Relaxed surfaces of Te3Zr3Ge (R3m)

Miller indices refer to the conventional cell with roughly a = 3.9 Å, c = 40.7 Å. A slab's termination, or an adsorbate's site, needn't be the most stable one. Unless it was free, the lattice is the bulk crystal's, which may come from another functional.

A (0001) slab (1 Ge, 3 Te and 3 Zr atoms), relaxed in r2SCAN+rVV10 with the first 3 atoms held:
7
Lattice="3.9388 0 0 -1.9694 3.4111 0 0 0 25.3732" pbc="T T F"
Ge 1.969 1.137 10.829
Zr 0 0 12.258
Te 0 2.274 14.21
Te 0 0 7.491
Zr 0 2.274 9.293
Zr 1.969 1.137 16.12
Te 0 0 17.877
